Relaxed crystal structures

ZnGa2SiS6 (P63/mcm), relaxed in r2SCAN+rVV10:
{"group": "P6_3/mcm", "cell": {"a": 5.939, "c": 12.547}, "sites": [["Zn", "2a", 0, 0, 0.25], ["Ga", "4d", "1/3", "2/3", 0], ["Si", "2b", 0, 0, 0], ["S", "12k", 0.3132, 0, 0.1077]]}

ZnGa2SiS6 (Fdd2), relaxed in r2SCAN+rVV10:
{"group": "Fdd2", "cell": {"a": 7.496, "b": 7.595, "c": 29.359}, "sites": [["Zn", "8a", 0, 0, 0.5], ["Ga", "8a", 0, 0, -0.0012], ["Ga", "8a", 0, 0, 0.3378], ["Si", "8a", 0, 0, 0.6633], ["S", "16b", 0.2435, 0.0013, 0.0443], ["S", "16b", 0.5073, 0.7602, 0.128], ["S", "16b", 0.2564, 0.003, 0.2035]]}

ZnGa2SiS6 (Cc), relaxed in r2SCAN+rVV10:
{"group": "Cc", "cell": {"a": 11.597, "b": 6.628, "c": 11.389, "beta": 108.57}, "sites": [["Zn", "4a", 0.875, 0.8953, 0.9375], ["Ga", "4a", 0.0688, 0.223, 0.7825], ["Ga", "4a", 0.8678, 0.3845, 0.1276], ["Si", "4a", 0.6251, 0.2242, 0.862], ["S", "4a", 0.8177, 0.2476, 0.928], ["S", "4a", 0.0731, -0.0151, 0.9403], ["S", "4a", 0.0713, 0.4631, 0.9281], ["S", "4a", 0.055, 0.2386, 0.1715], ["S", "4a", 0.386, 0.2353, 0.1271], ["S", "4a", 0.2564, 0.2554, 0.7496]]}

ZnGa2SiS6 (Pna21), relaxed in r2SCAN+rVV10:
{"group": "Pna2_1", "cell": {"a": 18.56, "b": 7.536, "c": 6.001}, "sites": [["Zn", "4a", 0.196, 0.6199, 0], ["Ga", "4a", 0.8652, 0.1384, -0.0037], ["Ga", "4a", 0.1901, 0.1155, 0.0011], ["Si", "4a", 0.0227, 0.3792, -0.0249], ["S", "4a", 0.8661, 0.132, 0.3769], ["S", "4a", 0.8661, 0.6331, 0.3628], ["S", "4a", 0.0202, 0.3824, 0.3365], ["S", "4a", 0.0211, 0.8598, 0.362], ["S", "4a", 0.1852, 0.1216, 0.3796], ["S", "4a", 0.1936, 0.6103, 0.3862]]}

ZnGa2SiS6 (Fdd2), relaxed in r2SCAN+rVV10:
{"group": "Fdd2", "cell": {"a": 7.366, "b": 22.437, "c": 10.074}, "sites": [["Zn", "8a", 0, 0, 0], ["Si", "8a", 0, 0, 0.5094], ["Ga", "16b", 0.2521, 0.0827, 0.2427], ["S", "16b", -0.0113, 0.0857, 0.1271], ["S", "16b", 0.7315, -0.0025, 0.8736], ["S", "16b", 0.5076, 0.0795, 0.1199]]}

ZnGa2SiS6 (P-4), relaxed in r2SCAN+rVV10:
{"group": "P-4", "cell": {"a": 7.51, "c": 29.52}, "sites": [["Ga", "1a", 0, 0, 0], ["Ga", "1c", 0.5, 0.5, 0], ["Ga", "4h", 0.25, 0.2494, 0.0871], ["Zn", "4h", 0.2502, 0.7503, 0.0869], ["Ga", "2g", 0, 0.5, 0.1735], ["Ga", "2g", 0, 0.5, 0.8257], ["Ga", "4h", 0.2443, 0.7452, 0.2606], ["Zn", "4h", 0.2464, 0.2533, 0.2621], ["Ga", "2e", 0, 0, 0.3488], ["Si", "2f", 0.5, 0.5, 0.3475], ["Si", "4h", 0.2563, 0.2455, 0.4239], ["Si", "2g", 0, 0.5, 0.4988], ["S", "4h", 0.2565, 0.0043, 0.0413], ["S", "4h", 0.244, 0.4955, 0.0415], ["S", "4h", 0.0038, 0.2428, 0.1326], ["S", "4h", 0.4958, 0.2555, 0.1326], ["S", "4h", 0.2476, 0.9967, 0.217], ["S", "4h", 0.2574, 0.5024, 0.2144], ["S", "4h", 0.9943, 0.2585, 0.3066], ["S", "4h", 0.5082, 0.2588, 0.3071], ["S", "4h", 0.2583, 0.0084, 0.3864], ["S", "4h", 0.2609, 0.4923, 0.3853], ["S", "4h", 0.0105, 0.259, 0.4603], ["S", "4h", 0.4922, 0.2442, 0.4642]]}

ZnGa2SiS6 (Pna21), relaxed in r2SCAN+rVV10:
{"group": "Pna2_1", "cell": {"a": 6.259, "b": 22.441, "c": 5.984}, "sites": [["Zn", "4a", 0.0985, 0.8752, 0], ["Si", "4a", 0.4391, 0.8751, 0.4925], ["Ga", "4a", 0.9144, 0.9577, 0.5053], ["Ga", "4a", 0.5919, 0.7924, 0.0147], ["S", "4a", 0.4461, 0.8775, 0.8578], ["S", "4a", 0.9132, 0.959, 0.8864], ["S", "4a", 0.571, 0.7938, 0.3913], ["S", "4a", 0.105, 0.874, 0.3927], ["S", "4a", 0.5778, 0.9538, 0.3706], ["S", "4a", 0.9278, 0.7901, 0.8713]]}

ZnGa2SiS6 (C2), relaxed in r2SCAN+rVV10:
{"group": "I2", "cell": {"a": 5.336, "b": 29.473, "c": 5.299, "beta": 90.26}, "sites": [["Ga", "2a", 0, 0.999, 0], ["Zn", "2a", 0, 0.4973, 0], ["Ga", "2b", 0, 0.0868, 0.5], ["Ga", "2a", 0, 0.672, 0], ["Zn", "2a", 0, 0.1737, 0], ["Ga", "2b", 0, 0.7603, 0.5], ["Si", "2a", 0, 0.3365, 0], ["Si", "2b", 0, 0.4121, 0.5], ["S", "4c", 0.2495, 0.0428, 0.2457], ["S", "4c", 0.2606, 0.1262, 0.7554], ["S", "4c", 0.2514, 0.2175, 0.2626], ["S", "4c", 0.2387, 0.3015, 0.7551], ["S", "4c", 0.2364, 0.3778, 0.2459], ["S", "4c", 0.2505, 0.4521, 0.7362]]}

ZnGa2SiS6 (P2), no spin, relaxed in r2SCAN+rVV10:
{"group": "P2", "cell": {"a": 5.322, "b": 29.517, "c": 5.303, "beta": 90.11}, "sites": [["Ga", "1a", 0, 0, 0], ["Zn", "1d", 0.5, 0.9983, 0.5], ["Ga", "1b", 0, 0.0877, 0.5], ["Ga", "1d", 0.5, 0.1736, 0.5], ["Zn", "1a", 0, 0.1737, 0], ["Ga", "1c", 0.5, 0.2615, 0], ["Ga", "1a", 0, 0.3477, 0], ["Zn", "1d", 0.5, 0.3475, 0.5], ["Ga", "1b", 0, 0.4355, 0.5], ["Ga", "1d", 0.5, 0.521, 0.5], ["Zn", "1a", 0, 0.5223, 0], ["Ga", "1c", 0.5, 0.6091, 0], ["Si", "1a", 0, 0.6852, 0], ["Si", "1b", 0, 0.761, 0.5], ["Si", "1d", 0.5, 0.8372, 0.5], ["Si", "1c", 0.5, 0.9132, 0], ["S", "2e", 0.2498, 0.0438, 0.2452], ["S", "2e", 0.262, 0.127, 0.7538], ["S", "2e", 0.2491, 0.2183, 0.2595], ["S", "2e", 0.2379, 0.301, 0.747], ["S", "2e", 0.2512, 0.3922, 0.2411], ["S", "2e", 0.2608, 0.475, 0.7544], ["S", "2e", 0.2508, 0.5663, 0.2624], ["S", "2e", 0.2394, 0.6503, 0.7546], ["S", "2e", 0.2345, 0.7272, 0.2419], ["S", "2e", 0.2451, 0.8026, 0.7326], ["S", "2e", 0.2651, 0.8781, 0.2511], ["S", "2e", 0.2492, 0.9529, 0.7635]]}

SiS2 (I-42d), no spin, relaxed in r2SCAN+rVV10:
{"group": "I-42d", "cell": {"a": 5.464, "c": 8.72}, "sites": [["Si", "4a", 0, 0, 0], ["S", "8d", 0.2248, 0.25, 0.125]]}

ZnGa2SiS6 (P1), relaxed in r2SCAN+rVV10:
{"group": "P1", "cell": {"a": 15.761, "b": 5.277, "c": 6.25, "alpha": 65.05, "beta": 64.75, "gamma": 89.92}, "sites": [["Zn", "1a", 0, 0, 0], ["Zn", "1a", 0.6586, -0.0131, 0.0279], ["Ga", "1a", 0.1711, 0.4826, 0.0117], ["Ga", "1a", 0.827, 0.4941, 0.0142], ["Ga", "1a", 0.9129, 0.2471, 0.5076], ["Ga", "1a", 0.5676, 0.2115, 0.5418], ["Si", "1a", 0.4857, 0.4862, 0.0329], ["Si", "1a", 0.2483, 0.2548, 0.5105], ["S", "1a", 0.0394, 0.1085, 0.2722], ["S", "1a", 0.3701, 0.1226, 0.2776], ["S", "1a", 0.7015, 0.1028, 0.2915], ["S", "1a", 0.864, 0.6217, 0.2735], ["S", "1a", 0.2048, 0.5962, 0.2819], ["S", "1a", 0.526, 0.5965, 0.2803], ["S", "1a", 0.1327, 0.8743, 0.7372], ["S", "1a", 0.4456, 0.8279, 0.7957], ["S", "1a", 0.7849, 0.8666, 0.7517], ["S", "1a", 0.9575, 0.3931, 0.7449], ["S", "1a", 0.2907, 0.3506, 0.7495], ["S", "1a", 0.6098, 0.3778, 0.7802]]}

ZnGa2SiS6 (Pnc2), relaxed in r2SCAN+rVV10:
{"group": "Pnc2", "cell": {"a": 5.239, "b": 5.254, "c": 30.693}, "sites": [["Ga", "2a", 0, 0, 0], ["Zn", "2b", 0.5, 0, 0.5008], ["Ga", "2a", 0, 0, 0.5848], ["Ga", "2b", 0.5, 0, 0.6687], ["Zn", "2a", 0, 0, 0.1693], ["Ga", "2b", 0.5, 0, 0.2544], ["Si", "2a", 0, 0, 0.328], ["Si", "2a", 0, 0, 0.4167], ["S", "4c", 0.2581, 0.2328, 0.0438], ["S", "4c", 0.2625, 0.7551, 0.1234], ["S", "4c", 0.2482, 0.2627, 0.2124], ["S", "4c", 0.2356, 0.7467, 0.2935], ["S", "4c", 0.2208, 0.2237, 0.3748], ["S", "4c", 0.2486, 0.7488, 0.4546]]}

ZnGa2SiS6 (P2), relaxed in r2SCAN+rVV10:
{"group": "P2", "cell": {"a": 10.609, "b": 29.565, "c": 5.304, "beta": 90}, "sites": [["Ga", "1a", 0, 0, 0], ["Ga", "1c", 0.5, -0.0003, 0], ["Ga", "1b", 0, 0.0873, 0.5], ["Ga", "1d", 0.5, 0.0865, 0.5], ["Zn", "2e", 0.25, 0.0867, -0.0011], ["Ga", "2e", 0.2517, 0.1737, 0.4976], ["Ga", "2e", 0.2478, 0.2602, -0.01], ["Zn", "1b", 0, 0.2616, 0.5], ["Zn", "1d", 0.5, 0.2625, 0.5], ["Ga", "1a", 0, 0.3487, 0], ["Si", "1c", 0.5, 0.3473, 0], ["Si", "1b", 0, 0.4233, 0.5], ["Si", "1d", 0.5, 0.4242, 0.5], ["Si", "2e", 0.247, 0.4998, 0.5057], ["Si", "2e", 0.2482, 0.5759, 0.0109], ["Si", "1a", 0, 0.6524, 0], ["Ga", "1c", 0.5, 0.6512, 0], ["Ga", "1b", 0, 0.7392, 0.5], ["Ga", "1d", 0.5, 0.7394, 0.5], ["Zn", "2e", 0.2527, 0.738, -0.0068], ["Ga", "2e", 0.2494, 0.826, 0.4977], ["Ga", "2e", 0.2498, 0.9128, -0.0007], ["Zn", "1b", 0, 0.9132, 0.5], ["Zn", "1d", 0.5, 0.9127, 0.5], ["S", "2e", 0.1258, 0.0415, 0.2607], ["S", "2e", 0.6263, 0.041, 0.261], ["S", "2e", 0.1207, 0.1328, 0.7514], ["S", "2e", 0.6188, 0.1321, 0.7539], ["S", "2e", 0.126, 0.2154, 0.2403], ["S", "2e", 0.6214, 0.2155, 0.2438], ["S", "2e", 0.1312, 0.3058, 0.7465], ["S", "2e", 0.626, 0.3076, 0.7667], ["S", "2e", 0.1238, 0.387, 0.2642], ["S", "2e", 0.6171, 0.3845, 0.2493], ["S", "2e", 0.1232, 0.4621, 0.7388], ["S", "2e", 0.625, 0.4621, 0.7295], ["S", "2e", 0.1293, 0.5366, 0.2506], ["S", "2e", 0.6367, 0.5385, 0.2457], ["S", "2e", 0.1238, 0.6151, 0.7673], ["S", "2e", 0.6329, 0.6129, 0.7508], ["S", "2e", 0.1186, 0.6923, 0.2489], ["S", "2e", 0.6247, 0.6938, 0.2652], ["S", "2e", 0.1199, 0.7841, 0.7509], ["S", "2e", 0.6219, 0.7844, 0.754], ["S", "2e", 0.1229, 0.8674, 0.2385], ["S", "2e", 0.6244, 0.8671, 0.2404], ["S", "2e", 0.1305, 0.9587, 0.7477], ["S", "2e", 0.6304, 0.9583, 0.748]]}

ZnGa2SiS6 (C2), relaxed in r2SCAN+rVV10:
{"group": "C2", "cell": {"a": 11.942, "b": 5.086, "c": 27.834, "beta": 93.42}, "sites": [["Zn", "4c", 0.0833, 0, 0.4156], ["Zn", "4c", 0.249, 0.5042, 0.7526], ["Ga", "4c", 0.04, 0.4919, 0.2047], ["Ga", "4c", 0.04, 0.9994, 0.711], ["Ga", "4c", 0.1257, 0.4996, 0.6268], ["Ga", "4c", 0.2076, 0.9997, 0.542], ["Si", "4c", 0.1222, 0.013, 0.1254], ["Si", "4c", 0.2134, 0.0053, 0.0374], ["S", "4c", 0.0166, 0.244, 0.8589], ["S", "4c", 0.0255, 0.7353, 0.3509], ["S", "4c", 0.0619, 0.2647, 0.5607], ["S", "4c", 0.0731, 0.7945, 0.0622], ["S", "4c", 0.1043, 0.7654, 0.7772], ["S", "4c", 0.1061, 0.2674, 0.2718], ["S", "4c", 0.1411, 0.7351, 0.4804], ["S", "4c", 0.1504, 0.2582, 0.9805], ["S", "4c", 0.1891, 0.7449, 0.1815], ["S", "4c", 0.1917, 0.2346, 0.6886], ["S", "4c", 0.2286, 0.2646, 0.3919], ["S", "4c", 0.2333, 0.7126, 0.8984]]}

ZnGa2SiS6 (C2), no spin, relaxed in r2SCAN+rVV10:
{"group": "C2", "cell": {"a": 11.948, "b": 5.086, "c": 55.713, "beta": 93.31}, "sites": [["Si", "4c", 0.2122, 0.4979, 0.0187], ["Si", "4c", 0.1252, 0.5053, 0.063], ["Si", "4c", 0.0505, 0.005, 0.1004], ["Si", "4c", 0.9587, 0.0128, 0.1443], ["Ga", "4c", 0.876, 0.4915, 0.1839], ["Ga", "4c", 0.7957, -0.001, 0.226], ["Ga", "4c", 0.7097, 0.4992, 0.2681], ["Ga", "4c", 0.6275, -0.0007, 0.3104], ["Ga", "4c", 0.5423, 0.4994, 0.3524], ["Ga", "4c", 0.46, -0.0006, 0.3947], ["Ga", "4c", 0.3749, 0.4994, 0.4367], ["Ga", "4c", 0.2926, -0.0006, 0.479], ["Zn", "4c", 0.5868, 0.5039, 0.2053], ["Zn", "4c", 0.9186, -0.0004, 0.2893], ["Zn", "4c", 0.7512, -0.0006, 0.3736], ["Zn", "4c", 0.5837, -0.0006, 0.4579], ["S", "4c", 0.3487, 0.7451, 0.0099], ["S", "4c", 0.0703, 0.7051, 0.0307], ["S", "4c", 0.2671, 0.2981, 0.051], ["S", "4c", 0.9889, 0.2572, 0.0718], ["S", "4c", 0.187, 0.7588, 0.0915], ["S", "4c", 0.91, 0.7943, 0.1127], ["S", "4c", 0.1032, 0.2125, 0.1325], ["S", "4c", 0.8198, 0.2436, 0.1522], ["S", "4c", 0.0252, 0.7446, 0.1723], ["S", "4c", 0.7317, 0.765, 0.193], ["S", "4c", 0.9419, 0.267, 0.2174], ["S", "4c", 0.6439, 0.2343, 0.2372], ["S", "4c", 0.8609, 0.7349, 0.2569], ["S", "4c", 0.064, 0.2641, 0.2774], ["S", "4c", 0.7732, 0.2643, 0.3011], ["S", "4c", 0.9761, 0.7347, 0.3216], ["S", "4c", 0.6937, 0.7347, 0.3412], ["S", "4c", 0.8965, 0.2641, 0.3617], ["S", "4c", 0.6058, 0.2642, 0.3854], ["S", "4c", 0.8087, 0.7347, 0.4059], ["S", "4c", 0.5262, 0.7347, 0.4255], ["S", "4c", 0.729, 0.2641, 0.446], ["S", "4c", 0.4384, 0.2641, 0.4697], ["S", "4c", 0.6412, 0.7347, 0.4902]]}
